Relaxed surfaces of Sm2Sn2O7 (Fd-3m)

Miller indices refer to the conventional cell with roughly a = 10.5 Å. A slab's termination, or an adsorbate's site, needn't be the most stable one. Unless it was free, the lattice is the bulk crystal's, which may come from another functional.

A (110) slab with H added as an adsorbate (1 H, 28 O, 8 Sm and 8 Sn atoms, net moment 1 μB), relaxed in r2SCAN with the first 16 atoms held:
45
Lattice="7.4427 0 0 0 10.5256 0 0 0 22.9027" pbc="T T F"
Sn 5.483 2.542 6.484
Sm 1.818 3.196 6.667
O 1.317 5.744 6.656
O 7.071 3.763 6.84
O 3.974 3.896 6.792
O 2.472 6.488 7.159
O 1.872 1.478 8.074
Sn 7.438 5.249 8.246
Sn 3.709 5.292 8.3
O 5.587 6.062 8.309
O 5.515 1.758 8.392
O 1.861 9.143 8.411
O 5.583 9.369 8.43
Sm 3.698 0.002 8.649
O 1.861 4.257 8.602
Sm 0.041 10.52 8.612
O 0.337 6.624 9.745
O 4.075 4.027 9.93
O 7.082 4.006 9.914
O 3.474 6.646 9.86
Sm 5.599 7.897 10.064
Sn 1.883 7.972 10.077
Sn 5.566 2.669 10.257
Sm 1.86 2.614 10.383
O 0.304 9.215 10.528
O 3.968 1.386 10.559
O 7.135 1.362 10.607
O 3.431 9.23 10.554
Sm 0.066 5.357 11.787
Sm 3.695 5.371 11.837
O 5.586 9.523 11.834
O 1.876 4.096 11.992
O 1.866 6.965 11.977
Sn 3.743 0.004 12.149
O 1.864 0.8 12.052
O 5.593 3.668 12.157
O 5.628 6.702 12.169
Sn 0.011 10.486 12.16
H 5.448 2.927 12.801
O 4.996 1.313 13.204
O 0.381 9.017 13.527
O 3.48 9.13 13.602
O 6.18 0.625 13.72
Sm 5.641 8.321 13.745
Sn 1.948 7.697 13.988

A (110) slab with H added as an adsorbate (1 H, 28 O, 8 Sm and 8 Sn atoms, net moment 1 μB), relaxed in r2SCAN with the first 16 atoms held:
45
Lattice="7.4427 0 0 0 10.5256 0 0 0 22.9027" pbc="T T F"
Sn 5.483 2.542 6.484
Sm 1.818 3.196 6.667
O 1.317 5.744 6.656
O 7.071 3.763 6.84
O 3.974 3.896 6.792
O 2.472 6.488 7.159
O 1.872 1.478 8.074
Sn 7.438 5.249 8.246
Sn 3.709 5.292 8.3
O 5.587 6.062 8.309
O 5.515 1.758 8.392
O 1.861 9.143 8.411
O 5.583 9.369 8.43
Sm 3.698 0.002 8.649
O 1.861 4.257 8.602
Sm 0.041 10.52 8.612
O 0.31 6.627 9.739
O 3.997 3.96 9.89
O 7.164 3.972 9.88
O 3.487 6.631 9.876
Sn 1.876 7.948 10.087
Sm 5.6 7.91 10.058
Sm 1.879 2.589 10.25
Sn 5.593 2.695 10.336
O 7.214 1.373 10.509
O 0.321 9.221 10.539
O 3.397 9.24 10.545
O 4.017 1.371 10.641
Sm 7.367 5.327 11.79
O 5.576 9.519 11.791
Sm 3.813 5.341 11.851
O 5.58 3.894 12.004
O 1.813 6.888 11.96
Sn 7.437 0.001 12.126
O 1.864 0.882 12.102
O 1.855 3.935 12.245
O 5.607 6.733 12.169
Sn 3.71 10.496 12.172
H 1.845 3.217 12.896
O 6.186 1.241 13.21
O 3.325 8.999 13.501
O 0.27 9.099 13.555
O 5.043 0.493 13.744
Sm 5.533 8.399 13.753
Sn 1.788 7.648 13.948

A (110) slab with H added as an adsorbate (1 H, 28 O, 8 Sm and 8 Sn atoms, net moment 1 μB), relaxed in r2SCAN with the first 16 atoms held:
45
Lattice="7.4427 0 0 0 10.5256 0 0 0 22.9027" pbc="T T F"
Sn 5.483 2.542 6.484
Sm 1.818 3.196 6.667
O 1.317 5.744 6.656
O 7.071 3.763 6.84
O 3.974 3.896 6.792
O 2.472 6.488 7.159
O 1.872 1.478 8.074
Sn 7.438 5.249 8.246
Sn 3.709 5.292 8.3
O 5.587 6.062 8.309
O 5.515 1.758 8.392
O 1.861 9.143 8.411
O 5.583 9.369 8.43
Sm 3.698 0.002 8.649
O 1.861 4.257 8.602
Sm 0.041 10.52 8.612
O 7.126 3.946 9.834
O 0.324 6.616 9.755
O 4.03 3.974 9.854
O 3.492 6.639 9.874
Sm 5.599 7.893 10.065
Sn 1.89 7.957 10.096
Sm 1.863 2.606 10.325
Sn 5.569 2.68 10.296
O 0.269 9.178 10.539
O 7.12 1.33 10.563
O 3.987 1.374 10.559
O 3.455 9.221 10.601
Sm 7.431 5.223 11.737
Sm 3.761 5.23 11.778
O 1.813 0.792 11.963
O 5.588 3.822 12.006
O 1.87 4.072 11.973
O 1.853 6.971 11.998
O 5.612 9.585 11.99
Sn 0.021 10.499 12.126
Sn 3.686 0.036 12.206
O 5.62 6.699 12.278
O 6.601 1.171 13.602
O 0.363 9.028 13.561
O 3.463 8.937 13.666
Sm 5.632 8.316 13.762
Sn 1.861 7.699 13.926
O 5.978 0.296 14.603
H 6.619 0.405 15.316

A (110) slab with H added as an adsorbate (1 H, 28 O, 8 Sm and 8 Sn atoms, net moment 1 μB), relaxed in r2SCAN with the first 16 atoms held:
45
Lattice="7.4427 0 0 0 10.5256 0 0 0 22.9027" pbc="T T F"
Sn 5.483 2.542 6.484
Sm 1.818 3.196 6.667
O 1.317 5.744 6.656
O 7.071 3.763 6.84
O 3.974 3.896 6.792
O 2.472 6.488 7.159
O 1.872 1.478 8.074
Sn 7.438 5.249 8.246
Sn 3.709 5.292 8.3
O 5.587 6.062 8.309
O 5.515 1.758 8.392
O 1.861 9.143 8.411
O 5.583 9.369 8.43
Sm 3.698 0.002 8.649
O 1.861 4.257 8.602
Sm 0.041 10.52 8.612
O 0.328 6.632 9.736
O 4.078 4.012 9.936
O 7.084 4.02 9.908
O 3.464 6.637 9.871
Sm 5.595 7.897 10.064
Sn 1.877 7.971 10.077
Sn 5.592 2.669 10.258
Sm 1.883 2.614 10.384
O 7.194 1.374 10.519
O 0.297 9.213 10.535
O 3.423 9.232 10.546
O 4.029 1.374 10.647
Sm 0.048 5.362 11.776
O 5.578 9.522 11.831
Sm 3.679 5.366 11.85
O 1.853 0.801 12.049
O 1.856 4.098 11.991
O 1.822 6.968 11.977
Sn 7.421 10.523 12.128
O 5.601 3.671 12.158
O 5.603 6.704 12.171
Sn 3.711 10.493 12.179
H 5.745 2.924 12.798
O 6.174 1.311 13.191
O 3.349 9.017 13.539
O 0.25 9.13 13.586
O 4.998 0.62 13.725
Sm 5.537 8.324 13.745
Sn 1.787 7.697 13.987

A (110) slab with H added as an adsorbate (1 H, 28 O, 8 Sm and 8 Sn atoms, net moment 1 μB), relaxed in r2SCAN with the first 16 atoms held:
45
Lattice="7.4427 0 0 0 10.5256 0 0 0 22.9027" pbc="T T F"
Sn 5.483 2.542 6.484
Sm 1.818 3.196 6.667
O 1.317 5.744 6.656
O 7.071 3.763 6.84
O 3.974 3.896 6.792
O 2.472 6.488 7.159
O 1.872 1.478 8.074
Sn 7.438 5.249 8.246
Sn 3.709 5.292 8.3
O 5.587 6.062 8.309
O 5.515 1.758 8.392
O 1.861 9.143 8.411
O 5.583 9.369 8.43
Sm 3.698 0.002 8.649
O 1.861 4.257 8.602
Sm 0.041 10.52 8.612
O 7.125 3.95 9.839
O 0.325 6.613 9.758
O 4.03 3.975 9.857
O 3.491 6.639 9.869
Sm 5.601 7.895 10.068
Sn 1.889 7.955 10.094
Sm 1.856 2.612 10.325
Sn 5.57 2.682 10.299
O 0.27 9.177 10.541
O 7.122 1.33 10.568
O 3.984 1.375 10.557
O 3.46 9.215 10.594
Sm 7.428 5.23 11.745
Sm 3.757 5.236 11.779
O 1.818 0.779 11.951
O 5.586 3.818 12.015
O 1.866 4.076 11.972
O 1.871 6.972 11.997
O 5.607 9.615 11.99
Sn 0.027 10.492 12.137
Sn 3.682 0.033 12.181
O 5.61 6.714 12.28
O 0.344 8.968 13.53
O 3.457 8.998 13.655
O 6.841 1.1 13.751
Sm 5.627 8.336 13.786
Sn 1.888 7.708 13.926
H 5.073 0.766 14.344
O 5.906 0.286 14.529

A (110) slab with H added as an adsorbate (1 H, 28 O, 8 Sm and 8 Sn atoms, net moment 1 μB), relaxed in r2SCAN with the first 16 atoms held:
45
Lattice="7.4427 0 0 0 10.5256 0 0 0 22.9027" pbc="T T F"
Sn 5.483 2.542 6.484
Sm 1.818 3.196 6.667
O 1.317 5.744 6.656
O 7.071 3.763 6.84
O 3.974 3.896 6.792
O 2.472 6.488 7.159
O 1.872 1.478 8.074
Sn 7.438 5.249 8.246
Sn 3.709 5.292 8.3
O 5.587 6.062 8.309
O 5.515 1.758 8.392
O 1.861 9.143 8.411
O 5.583 9.369 8.43
Sm 3.698 0.002 8.649
O 1.861 4.257 8.602
Sm 0.041 10.52 8.612
O 0.308 6.63 9.739
O 4.039 3.969 9.874
O 7.119 3.982 9.853
O 3.48 6.621 9.894
Sm 5.602 7.911 10.086
Sn 1.872 7.951 10.086
Sm 1.89 2.621 10.344
Sn 5.591 2.687 10.285
O 7.195 1.372 10.509
O 3.445 9.204 10.545
O 4.041 1.356 10.65
O 0.3 9.215 10.554
Sm 3.767 5.252 11.803
Sm 7.425 5.258 11.755
O 5.597 9.62 11.848
O 1.89 0.785 12.021
O 1.869 4.098 11.972
O 1.751 6.96 11.982
Sn 0.02 0.059 12.115
O 5.595 3.761 12.053
Sn 3.695 10.479 12.163
O 5.599 6.748 12.327
H 6.261 2.154 13.076
O 6.66 1.342 13.44
O 3.303 8.829 13.437
O 0.251 9.161 13.583
Sm 5.521 8.51 13.774
Sn 1.682 7.731 13.897
O 4.611 0.299 13.972

A (110) slab (28 O, 8 Sm and 8 Sn atoms), relaxed in r2SCAN with the first 16 atoms held:
44
Lattice="7.4427 0 0 0 10.5256 0 0 0 22.9027" pbc="T T F"
Sn 5.483 2.542 6.484
Sm 1.818 3.196 6.667
O 1.317 5.744 6.656
O 7.071 3.763 6.84
O 3.974 3.896 6.792
O 2.472 6.488 7.159
O 1.872 1.478 8.074
Sn 7.438 5.249 8.246
Sn 3.709 5.292 8.3
O 5.587 6.062 8.309
O 5.515 1.758 8.392
O 1.861 9.143 8.411
O 5.583 9.369 8.43
Sm 3.698 0.002 8.649
O 1.861 4.257 8.602
Sm 0.041 10.52 8.612
O 7.137 3.968 9.847
O 0.312 6.629 9.75
O 4.027 3.957 9.858
O 3.481 6.634 9.885
Sm 5.601 7.894 10.064
Sn 1.875 7.958 10.089
Sm 1.879 2.632 10.341
Sn 5.595 2.696 10.315
O 7.199 1.37 10.52
O 0.305 9.219 10.548
O 3.417 9.233 10.558
O 4.03 1.368 10.652
Sm 3.762 5.257 11.794
Sm 7.42 5.264 11.756
O 5.583 9.524 11.802
O 5.583 3.876 11.996
O 1.861 4.106 11.974
O 1.797 7.018 12.012
Sn 7.432 0.03 12.105
O 1.866 0.802 12.096
Sn 3.716 10.513 12.158
O 5.594 6.743 12.328
O 6.197 1.22 13.257
O 3.351 9.026 13.56
O 0.255 9.151 13.61
Sm 5.54 8.463 13.738
O 5.037 0.478 13.752
Sn 1.767 7.802 13.92
